Relaxed structures from a DFT study of these cases:
- an O vacancy with added N near the interface of amorphous HfO2 on amorphous InGa3Zn2O8
- an O vacancy near the interface of amorphous HfO2 on amorphous InGa3Zn2O8

They can include metastable forms and reference structures, such as a clean host or a free molecule. Learned potentials proposed many of the starting structures, and made any amorphous part.

A periodic cell (Ga30Hf40In10NO159Zn20, charge +3), relaxed in r2SCAN:
260
Lattice="11 0 0 0 11 0 0 0 25.96" pbc="T T T"
O 6.314 8.409 0.01
Ga 0.884 4.864 0.217
O 0.582 1.306 0.346
Ga 1.825 9.342 0.567
O 4.339 10.987 0.671
O 4.513 5.744 0.751
O 0.59 8.008 0.816
O 3.474 8.465 0.936
Zn 4.769 1.899 0.972
O 10.274 5.848 0.972
In 9.675 2.47 1.052
O 7.692 9.964 1.359
O 1.824 5.528 1.718
O 7.176 5.874 1.701
Zn 7.267 0.849 1.764
Zn 7.081 7.975 1.787
In 9.776 9.835 1.846
O 1.004 10.36 1.936
Ga 1.36 1.308 2.081
O 3.122 2.035 2.122
Zn 5.698 4.585 2.058
Ga 4.534 9.774 2.107
O 6.207 2.631 2.176
O 0.559 3.048 2.343
Ga 0.492 6.793 2.307
O 9.039 7.809 2.361
O 9.33 0.893 2.464
Ga 8.877 5.655 2.527
In 3.462 6.788 2.455
O 8.924 3.759 2.591
Zn 2.58 3.84 2.67
O 5.266 8.081 2.878
O 5.771 0.066 3.037
O 1.68 7.884 3.207
O 4.221 4.863 3.362
O 3.344 10.203 3.459
Zn 4.026 1.051 3.631
Zn 7.546 2.917 3.626
O 10.536 5.837 3.598
Ga 1.518 9.712 3.712
Ga 0.07 4.075 3.825
O 1.161 0.804 4.034
O 10.259 9.675 4.059
O 8.074 6.118 4.277
In 10.059 0.834 4.477
O 1.802 4.305 4.538
In 9.014 7.978 4.514
Ga 6.692 10.647 4.548
Ga 5.454 7.812 4.732
O 3.515 6.92 4.788
O 7.06 8.89 4.832
O 7.979 0.998 4.93
O 10.178 2.987 5.029
O 3.66 2.156 5.141
Ga 3.417 5.039 5.073
O 6.675 3.574 5.185
Ga 7.239 5.246 5.61
O 1.649 9.428 5.581
O 5.816 6.366 5.829
In 1.909 1.363 5.946
Zn 5.185 2.663 6.026
Ga 2.736 8.056 6.004
O 5.825 0.306 6.061
O 4.529 8.719 6.31
O 10.823 0.407 6.521
O 9.694 7.939 6.516
Zn 10.977 9.378 6.528
Ga 7.511 1.204 6.749
Ga 10.383 3.401 6.79
O 3.442 4.781 6.917
O 8.189 5.19 7.224
Ga 4.709 10.36 7.171
O 3.058 0.19 7.35
O 1.043 2.722 7.294
O 10.763 5.12 7.329
Zn 1.621 5.372 7.443
Zn 5.451 7.28 7.458
O 1.938 7.356 7.504
O 6.309 2.342 7.59
O 9.055 2.347 7.627
Ga 9.494 6.485 7.605
O 8.329 10.771 7.654
Ga 9.954 0.594 8.187
O 7.213 7.571 8.349
In 7.621 3.749 8.649
Ga 7.527 9.359 8.567
O 0.283 9.906 8.595
O 5.795 10.077 8.666
Ga 4.022 4.721 8.76
Ga 2.103 10.452 8.753
Zn 1.646 2.656 9.041
O 4.404 6.775 8.99
O 3.67 2.885 9.104
O 5.83 4.692 9.123
Zn 5.425 1.803 9.212
Ga 2.641 7.409 9.267
O 3.328 9.21 9.256
O 9.95 7.048 9.361
O 2.298 5.437 9.495
Ga 10.662 8.751 9.947
O 1.871 0.788 9.954
O 9.886 1.037 10.019
In 6.314 6.531 10.03
O 8.811 9.436 9.964
O 7.151 2.368 10.186
Ga 4.761 9.835 10.401
O 8.11 5.033 10.514
O 1.28 7.87 10.529
O 4.806 0.663 10.573
O 1.149 3.137 10.836
Ga 8.281 1.154 10.939
Ga 9.563 6.09 10.884
O 6.288 8.616 10.956
Zn 0.448 0.424 11.144
In 3.307 2.019 11.112
Ga 1.849 4.896 11.278
O 3.514 4.063 11.62
Ga 7.921 9.224 11.56
O 10.932 5.238 11.688
O 10.934 9.578 11.759
Zn 7.432 3.734 11.861
O 5.524 6.289 11.907
O 3.969 9.244 12
N 8.55 7.403 12.179
O 7.551 10.905 12.151
In 10.55 3.003 12.32
Ga 1.196 8.076 12.417
O 8.584 2.201 12.45
Ga 4.809 4.804 12.597
O 2.078 6.324 12.735
Zn 5.276 8.016 12.71
O 3.177 1.146 12.936
O 0.307 1.123 12.97
O 7.869 6.867 13.025
O 6.081 3.609 13.171
O 10.648 7.463 13.406
Zn 10.367 10.408 13.445
O 1.238 3.67 13.524
Zn 3.388 10.271 13.457
O 9.613 4.281 13.776
Hf 0.243 5.495 13.887
O 2.139 8.636 13.995
Hf 7.357 0.976 14.114
Hf 1.946 1.945 14.264
O 4.251 5.242 14.322
Hf 3.164 6.914 14.64
O 4.993 7.932 14.63
O 8.813 10.765 14.592
O 5.729 1.872 15.084
Zn 9.812 7.899 15.111
O 6.17 10.482 15.121
O 0.153 10.284 15.188
O 8.55 2.169 15.321
Hf 5.3 3.805 15.297
O 1.65 5.727 15.321
O 2.957 10.959 15.275
O 3.203 2.897 15.552
O 10.086 5.911 15.648
Hf 8.9 4.184 15.74
O 7.032 4.912 15.672
O 0.73 1.754 15.882
O 8.144 8.121 16.015
Hf 9.947 0.776 16.093
Hf 1.649 9.444 16.148
Hf 6.179 8.679 16.201
Hf 4.712 0.523 16.32
O 2.754 7.669 16.529
O 0.004 8.061 16.741
O 0.008 3.989 16.964
Hf 0.68 6.118 17.099
Hf 1.877 2.944 17.242
O 4.658 9.646 17.2
O 5.278 3.946 17.276
O 5.511 7.115 17.43
O 9.846 10.365 17.558
O 8.445 4.267 17.703
O 6 1.055 17.763
O 3.513 1.712 17.88
O 9.602 1.823 17.855
Hf 6.768 5.483 17.895
Hf 8.935 8.515 17.911
O 2.094 10.162 17.873
O 2.184 4.82 18.01
O 7.182 9.498 18.063
Hf 3.717 7.994 18.396
O 1.064 1.776 18.705
O 8.154 6.781 18.691
Hf 5.272 2.728 18.929
Hf 10.091 3.614 18.861
O 10.746 5.72 18.877
O 1.718 7.501 18.992
Hf 10.203 0.452 19.244
Hf 2.713 0.454 19.388
Hf 6.58 10.988 19.438
O 6.163 4.62 19.582
O 3.916 6.368 19.617
O 10.113 8.347 19.574
O 7.004 2.043 19.86
Hf 1.825 5.605 19.941
O 3.604 9.398 19.928
O 4.685 0.922 20.067
O 8.509 10.744 20.141
O 8.879 4.471 20.233
O 0.852 10.68 20.176
O 0.754 3.915 20.318
O 9.894 2.065 20.474
O 4.138 3.417 20.465
Hf 9.46 6.424 20.46
Hf 0.881 8.697 20.547
O 6.259 9.805 21.091
O 2.368 1.573 21.166
Hf 4.769 5.294 21.231
Hf 7.632 3.287 21.325
O 0.417 6.723 21.282
O 8.1 7.665 21.336
Hf 0.58 2.328 21.551
O 2.706 5.609 21.749
Hf 4.431 9.033 21.859
Hf 8.217 9.599 21.893
O 5.341 7.176 22.007
O 2.34 8.419 22.038
O 10.352 9.435 21.984
Hf 4.199 2 22.071
O 6.646 4.89 22.076
O 9.149 5.662 22.439
O 6.221 2.144 22.512
O 4.195 10.942 22.529
O 4.242 3.977 22.932
O 8.692 2.836 22.985
Hf 7.284 6.664 22.967
O 0.484 3.5 23.148
Hf 1.677 6.768 23.095
O 0.472 0.948 23.237
O 8.758 10.763 23.535
O 7.33 8.673 23.558
Hf 10.751 10.166 23.803
Hf 9.656 4.403 23.928
O 0.401 8.207 23.989
O 4.304 8.901 24.011
O 3.194 1.712 24.058
Hf 7.106 2.187 24.416
O 3.138 6.363 24.411
O 0.354 5.795 24.524
O 5.831 5.967 24.498
O 6.086 0.292 24.649
Hf 3.946 10.84 24.567
Hf 1.279 2.203 24.678
O 8.563 6.441 24.716
Hf 4.153 4.488 24.82
O 1.933 10.28 24.967
O 8.092 3.848 25.187
Hf 7.537 9.989 25.189
O 5.446 3.01 25.418
Hf 10.229 7.356 25.405
Hf 4.675 7.46 25.374
O 10.708 3.512 25.545
O 2.351 3.83 25.514
O 9.648 9.401 25.552
Zn 7.231 5.439 25.816
O 8.179 1.219 25.901

A periodic cell (Ga30Hf40In10NO159Zn20, charge +1), relaxed in r2SCAN:
260
Lattice="11 0 0 0 11 0 0 0 25.96" pbc="T T T"
O 6.266 8.411 0.013
Ga 0.867 4.851 0.189
O 0.647 1.35 0.405
Ga 1.803 9.387 0.569
O 4.266 0.003 0.667
O 4.515 5.747 0.744
O 10.283 5.86 0.95
O 0.444 8.153 0.875
O 3.433 8.467 0.918
Zn 4.78 1.894 1
In 9.755 2.452 1.109
O 7.726 9.966 1.302
Zn 7.306 0.859 1.69
O 1.829 5.538 1.67
O 7.183 5.87 1.712
Zn 7.081 7.986 1.781
In 9.807 9.797 1.831
O 1.078 10.399 1.978
Ga 1.424 1.313 2.149
O 6.233 2.643 2.142
Zn 5.706 4.587 2.069
Ga 4.497 9.789 2.096
O 3.175 2.046 2.202
Ga 0.511 6.803 2.272
O 0.609 3.057 2.395
O 9.007 7.788 2.381
O 9.37 0.858 2.465
Ga 8.894 5.647 2.547
In 3.474 6.778 2.465
O 8.928 3.752 2.578
Zn 2.627 3.861 2.709
O 5.786 0.071 2.944
O 5.24 8.094 2.861
O 1.724 7.878 3.157
O 4.24 4.907 3.384
O 3.377 10.181 3.522
Zn 7.552 2.895 3.618
O 10.596 5.835 3.57
Zn 4.077 1.034 3.728
Ga 1.533 9.681 3.754
Ga 0.149 4.099 3.881
O 10.299 9.658 4.016
O 1.181 0.784 4.099
O 8.189 6.063 4.324
Ga 6.764 10.67 4.426
In 10.091 0.814 4.505
In 9.063 7.966 4.539
O 1.882 4.303 4.583
Ga 5.455 7.893 4.713
O 7.1 8.914 4.729
O 8.014 1.033 4.875
O 3.481 6.913 4.872
O 10.248 3.002 5.055
O 6.642 3.56 5.143
Ga 3.463 5.066 5.162
O 3.677 2.044 5.262
Ga 7.232 5.207 5.585
O 1.605 9.312 5.61
O 5.891 6.44 5.723
O 5.825 0.331 5.876
In 1.891 1.354 6.023
Ga 2.759 8.03 6.119
Zn 5.047 2.968 6.176
O 4.57 8.719 6.329
O 9.713 7.94 6.532
O 10.825 0.39 6.598
Ga 7.39 1.229 6.669
Zn 0.004 9.366 6.695
Ga 10.432 3.478 6.812
O 4.044 4.572 6.871
Ga 4.712 10.446 7.009
O 1.077 2.788 7.317
O 7.956 5.213 7.312
O 3.015 0.063 7.37
O 10.542 5.217 7.37
Zn 5.607 7.227 7.413
O 6.292 2.391 7.586
O 9.077 2.414 7.58
O 8.261 10.852 7.626
Ga 9.118 6.646 7.708
O 2.093 7.375 7.708
Zn 1.128 5.724 8.132
Ga 9.838 0.72 8.17
O 7.354 7.661 8.232
O 5.745 10.478 8.512
Ga 7.388 9.495 8.648
O 0.474 9.736 8.645
In 7.685 3.648 8.72
Ga 4.211 4.659 8.809
O 4.556 6.671 8.917
Ga 2.225 10.337 8.874
Zn 1.771 2.63 9.03
Zn 5.452 1.53 9.158
O 3.777 2.853 9.164
O 9.949 6.941 9.425
Ga 2.86 7.387 9.471
O 6.006 4.647 9.64
O 2.412 5.423 9.592
O 3.457 9.188 9.638
O 8.946 9.48 9.843
O 1.941 0.762 9.963
O 9.91 1.048 10.01
Ga 10.723 8.655 9.965
O 7.191 2.026 10.079
In 6.311 6.685 10.224
O 6.408 8.905 10.375
O 8.768 4.253 10.577
O 1.342 7.772 10.603
Ga 4.859 9.909 10.703
O 4.861 0.723 10.798
O 1.114 3.129 10.761
Ga 8.329 0.925 11.011
Ga 9.471 5.947 10.956
Zn 0.466 0.385 11.101
In 3.289 1.964 11.23
Ga 1.837 4.785 11.385
Ga 8.022 8.978 11.363
Zn 7.165 3.43 11.559
O 3.51 3.979 11.722
O 10.983 5.282 11.735
N 8.096 7.116 11.655
O 4.943 6.671 11.817
O 10.977 9.523 11.797
In 10.265 3.127 12.04
O 7.864 10.565 12.236
O 8.265 2.035 12.53
Ga 4.694 5.041 12.534
Ga 1.115 7.974 12.484
O 4.78 9.448 12.469
O 10.916 1.226 12.765
O 2.114 6.252 12.835
O 2.756 0.83 12.897
O 6.218 4.137 12.974
O 7.601 7.15 13.057
Zn 5.728 7.92 13.144
O 1.242 3.608 13.369
O 10.613 7.331 13.441
Zn 10.317 10.375 13.436
Zn 3.515 10.16 13.63
O 9.676 4.178 13.823
Hf 0.303 5.429 13.907
O 2.144 8.595 13.987
Hf 7.387 0.822 14.134
Hf 1.504 1.802 14.115
O 4.318 5.227 14.394
Zn 8.952 7.197 14.561
O 5.696 2.022 14.72
Hf 3.199 6.909 14.709
O 8.899 10.648 14.733
O 4.986 7.901 14.917
Hf 5.79 4.023 15.049
O 0.549 10.812 15.015
O 6.115 10.592 15.261
O 8.404 2.094 15.369
O 1.706 5.64 15.397
O 2.951 2.332 15.496
O 3.314 10.518 15.523
O 7.388 5.041 15.612
O 0.273 2.232 15.717
O 10.112 5.878 15.651
Hf 9.193 4 15.857
O 7.987 7.975 16.006
Hf 9.918 0.807 16.11
Hf 4.575 0.964 16.121
Hf 1.57 9.453 16.156
Hf 6.167 8.847 16.425
O 2.743 7.692 16.578
O 0.021 8.075 16.679
O 5.418 3.935 17.029
Hf 1.809 2.968 17.145
O 10.981 4.098 17.107
Hf 0.716 6.186 17.113
O 5.508 7.155 17.53
O 10.16 10.348 17.482
O 5.941 1.184 17.599
O 8.451 4.224 17.739
Hf 9.151 8.467 17.697
Hf 6.855 5.571 17.813
O 9.509 1.8 17.879
O 3.495 1.867 17.887
O 4.944 9.689 17.918
O 7.504 9.662 17.88
O 2.134 10.099 17.882
O 2.209 4.792 18.024
Hf 3.704 8.047 18.439
O 1.036 1.75 18.534
O 8.264 6.826 18.613
Hf 5.271 2.816 18.806
Hf 10.063 3.617 18.937
O 10.765 5.741 18.924
O 1.67 7.476 18.958
Hf 10.077 0.383 19.247
Hf 6.409 10.92 19.207
Hf 2.677 0.486 19.321
O 6.101 4.726 19.44
O 10.146 8.427 19.509
O 3.855 6.429 19.671
O 6.916 2.069 19.788
Hf 1.792 5.588 19.933
O 4.63 0.915 19.979
O 3.253 9.397 20.074
O 8.359 10.783 20.097
O 0.781 10.768 20.181
O 0.742 3.869 20.33
O 8.868 4.519 20.29
O 4.186 3.43 20.437
Hf 9.469 6.501 20.446
O 9.875 2.047 20.453
Hf 0.978 8.75 20.496
O 6.129 9.734 20.911
O 2.364 1.587 21.124
Hf 4.745 5.312 21.198
Hf 7.587 3.251 21.278
O 0.414 6.782 21.262
O 8.039 7.673 21.291
Hf 0.559 2.255 21.545
O 2.664 5.584 21.753
Hf 8.091 9.618 21.793
Hf 4.368 9.039 21.869
O 10.258 9.444 21.916
Hf 4.206 2.004 22.009
O 6.641 4.901 21.994
O 5.284 7.174 22.017
O 2.284 8.432 22.137
O 6.221 2.138 22.502
O 9.148 5.745 22.496
O 4.234 10.959 22.521
O 8.707 2.804 22.909
O 4.244 3.97 22.909
Hf 7.235 6.681 22.954
O 0.491 3.461 23.127
Hf 1.635 6.762 23.083
O 0.426 0.924 23.24
O 7.158 8.717 23.461
O 8.657 10.757 23.464
Hf 10.649 10.139 23.723
Hf 9.677 4.356 23.84
O 3.172 1.714 24.011
O 0.353 8.209 23.977
O 4.262 8.921 24.017
Hf 7.106 2.214 24.405
O 3.097 6.356 24.414
O 0.307 5.789 24.508
O 5.789 5.971 24.473
Hf 3.928 10.861 24.563
O 6.079 0.319 24.703
Hf 1.278 2.167 24.679
Hf 4.144 4.482 24.794
O 8.442 6.676 24.755
O 8.023 3.973 25.003
O 1.924 10.316 24.966
Hf 7.495 9.942 25.131
O 5.428 3.007 25.409
Hf 10.19 7.361 25.39
Hf 4.625 7.46 25.364
O 10.67 3.501 25.524
O 2.331 3.819 25.482
O 9.592 9.423 25.47
Zn 7.22 5.51 25.81
O 8.223 1.332 25.888

A periodic cell (Ga30Hf40In10NO159Zn20, charge +4, net moment 1 μB), relaxed in r2SCAN:
260
Lattice="11 0 0 0 11 0 0 0 25.96" pbc="T T T"
O 6.344 8.419 0.047
Ga 0.88 4.858 0.212
O 0.558 1.302 0.353
Ga 1.819 9.337 0.571
O 4.352 10.988 0.665
O 4.525 5.748 0.759
O 0.489 8.087 0.881
O 3.469 8.461 0.926
Zn 4.747 1.91 0.955
O 10.268 5.861 0.985
In 9.678 2.457 1.062
O 7.643 9.983 1.332
O 1.83 5.538 1.696
O 7.178 5.863 1.692
Zn 7.226 0.87 1.759
Zn 7.071 7.926 1.784
In 9.826 9.799 1.823
O 1.052 10.382 1.944
Ga 1.368 1.316 2.084
O 3.126 2.046 2.12
Zn 5.695 4.575 2.062
Ga 4.535 9.779 2.1
O 6.208 2.621 2.173
O 0.549 3.049 2.349
Ga 0.519 6.787 2.312
O 9.294 0.836 2.442
O 8.945 7.841 2.35
Ga 8.879 5.635 2.532
In 3.482 6.786 2.459
O 8.903 3.741 2.586
Zn 2.584 3.849 2.672
O 5.282 8.091 2.868
O 5.801 0.078 3.02
O 1.714 7.888 3.186
O 4.229 4.864 3.362
O 3.377 10.211 3.475
Zn 4.034 1.066 3.638
O 10.534 5.849 3.589
Zn 7.546 2.904 3.657
Ga 1.544 9.715 3.714
Ga 0.081 4.081 3.84
O 1.16 0.805 4.034
O 10.268 9.65 4.013
O 8.077 6.114 4.268
In 10.06 0.809 4.474
O 1.81 4.336 4.519
In 9.006 7.98 4.524
Ga 6.696 10.658 4.554
Ga 5.452 7.825 4.737
O 3.529 6.928 4.785
O 7.06 8.9 4.825
O 7.981 1.015 4.919
O 10.181 2.983 5.022
O 3.649 2.169 5.14
Ga 3.43 5.046 5.081
O 6.649 3.585 5.182
Ga 7.238 5.247 5.612
O 1.65 9.417 5.572
O 5.825 6.377 5.826
In 1.906 1.355 5.954
Ga 2.748 8.057 6.013
O 5.82 0.319 6.051
Zn 5.167 2.67 6.051
O 4.537 8.724 6.309
O 10.82 0.389 6.508
O 9.697 7.937 6.513
Zn 0.001 9.357 6.562
Ga 7.514 1.214 6.751
Ga 10.38 3.401 6.788
O 3.442 4.784 6.918
O 8.195 5.184 7.217
Ga 4.714 10.366 7.173
O 3.058 0.185 7.346
O 1.033 2.71 7.296
O 10.765 5.122 7.316
Zn 1.62 5.379 7.459
Zn 5.455 7.276 7.464
O 1.938 7.364 7.507
O 6.308 2.344 7.591
O 9.051 2.344 7.617
Ga 9.492 6.484 7.608
O 8.332 10.767 7.631
Ga 9.955 0.589 8.18
O 7.22 7.569 8.344
Ga 7.529 9.36 8.554
O 0.29 9.905 8.594
In 7.622 3.751 8.654
O 5.803 10.089 8.659
Ga 4.023 4.722 8.769
Ga 2.11 10.456 8.762
Zn 1.645 2.661 9.043
O 4.404 6.775 8.992
O 3.671 2.885 9.098
O 5.835 4.699 9.116
Zn 5.428 1.803 9.218
O 3.338 9.212 9.25
Ga 2.645 7.413 9.273
O 9.955 7.049 9.36
O 2.297 5.439 9.494
O 1.871 0.793 9.957
O 9.888 1.037 10.01
In 6.318 6.533 10.034
Ga 10.666 8.753 9.954
O 8.812 9.441 9.951
O 7.154 2.368 10.186
Ga 4.761 9.838 10.403
O 8.114 5.032 10.514
O 1.287 7.876 10.532
O 4.805 0.664 10.574
O 1.153 3.141 10.839
Ga 8.287 1.154 10.936
Ga 9.568 6.087 10.88
O 6.275 8.62 10.942
Zn 0.446 0.426 11.145
In 3.309 2.022 11.114
Ga 1.856 4.898 11.284
Ga 7.907 9.228 11.536
O 3.527 4.069 11.609
O 10.935 5.243 11.692
O 10.931 9.578 11.759
Zn 7.437 3.732 11.864
O 5.536 6.29 11.913
O 3.963 9.244 11.999
O 7.556 10.903 12.146
N 8.545 7.416 12.164
In 10.554 3.006 12.323
O 8.589 2.199 12.45
Ga 1.208 8.077 12.423
Ga 4.817 4.804 12.598
O 2.091 6.323 12.737
Zn 5.265 8.015 12.708
O 3.184 1.15 12.941
O 0.309 1.123 12.972
O 7.894 6.896 13.044
O 6.089 3.609 13.178
O 10.678 7.463 13.424
Zn 10.366 10.406 13.444
O 1.246 3.672 13.521
Zn 3.388 10.274 13.457
O 9.615 4.283 13.778
Hf 0.247 5.498 13.89
O 2.152 8.637 14.002
Hf 7.36 0.98 14.111
Hf 1.948 1.947 14.262
O 4.255 5.237 14.323
Hf 3.168 6.909 14.642
O 4.998 7.926 14.633
O 8.812 10.766 14.591
O 5.732 1.871 15.086
Zn 9.816 7.9 15.108
O 6.168 10.48 15.123
O 0.151 10.28 15.189
O 8.552 2.171 15.319
Hf 5.302 3.804 15.301
O 1.656 5.721 15.326
O 2.957 10.958 15.28
O 3.205 2.896 15.556
Hf 8.902 4.186 15.74
O 7.033 4.913 15.684
O 10.091 5.91 15.654
O 0.732 1.754 15.882
O 8.148 8.117 16.016
Hf 9.947 0.776 16.088
Hf 1.649 9.443 16.145
Hf 6.184 8.676 16.198
Hf 4.713 0.517 16.312
O 2.753 7.664 16.535
O 0.004 8.06 16.749
O 0.012 3.989 16.969
Hf 0.685 6.119 17.097
Hf 1.88 2.943 17.239
O 4.662 9.642 17.209
O 5.278 3.95 17.284
O 5.516 7.114 17.436
O 9.846 10.365 17.557
O 8.451 4.266 17.709
O 5.994 1.056 17.763
O 3.509 1.711 17.885
O 9.602 1.823 17.852
Hf 6.772 5.479 17.898
Hf 8.943 8.512 17.905
O 2.09 10.155 17.879
O 2.187 4.814 18.017
O 7.19 9.497 18.061
Hf 3.725 7.99 18.387
O 1.059 1.777 18.713
O 8.162 6.779 18.697
Hf 5.265 2.723 18.925
Hf 10.094 3.613 18.856
O 10.758 5.719 18.885
O 1.725 7.494 18.998
Hf 10.203 0.454 19.237
Hf 2.705 0.453 19.382
Hf 6.576 10.983 19.425
O 6.176 4.605 19.595
O 3.923 6.362 19.619
O 10.119 8.35 19.58
O 6.997 2.034 19.861
Hf 1.83 5.597 19.94
O 3.591 9.387 19.936
O 4.677 0.918 20.071
O 8.507 10.741 20.139
O 8.888 4.474 20.24
O 0.845 10.681 20.186
O 0.753 3.915 20.334
O 9.884 2.064 20.473
O 4.13 3.418 20.465
Hf 9.469 6.426 20.456
Hf 0.897 8.696 20.532
O 6.256 9.799 21.084
O 2.36 1.567 21.172
Hf 4.768 5.292 21.224
Hf 7.628 3.292 21.302
O 0.422 6.73 21.292
O 8.099 7.662 21.337
Hf 0.572 2.322 21.544
O 2.71 5.617 21.757
Hf 4.433 9.033 21.849
Hf 8.22 9.597 21.868
O 5.342 7.174 22.011
O 10.349 9.426 21.995
Hf 4.186 1.995 22.058
O 6.643 4.888 22.085
O 2.337 8.428 22.058
O 9.152 5.665 22.449
O 6.208 2.152 22.513
O 4.186 10.937 22.53
O 4.233 3.974 22.934
O 8.675 2.834 22.98
Hf 7.281 6.657 22.955
Hf 1.671 6.778 23.087
O 0.464 0.942 23.243
O 0.47 3.49 23.155
O 8.742 10.775 23.522
O 7.31 8.676 23.552
Hf 10.746 10.162 23.8
Hf 9.656 4.386 23.916
O 0.406 8.21 24.021
O 4.328 8.902 24.023
O 3.184 1.71 24.063
Hf 7.084 2.186 24.39
O 3.137 6.374 24.43
O 0.35 5.798 24.535
O 5.83 5.972 24.505
O 6.075 0.302 24.627
Hf 3.93 10.839 24.56
Hf 1.268 2.196 24.679
O 8.545 6.444 24.725
Hf 4.14 4.485 24.812
O 1.928 10.276 24.972
Hf 7.53 9.997 25.126
O 8.099 3.818 25.199
O 5.443 3.016 25.413
Hf 10.211 7.344 25.405
Hf 4.666 7.451 25.366
O 2.346 3.825 25.513
O 9.612 9.408 25.548
O 10.7 3.512 25.553
Zn 7.226 5.407 25.806
O 8.137 1.19 25.935
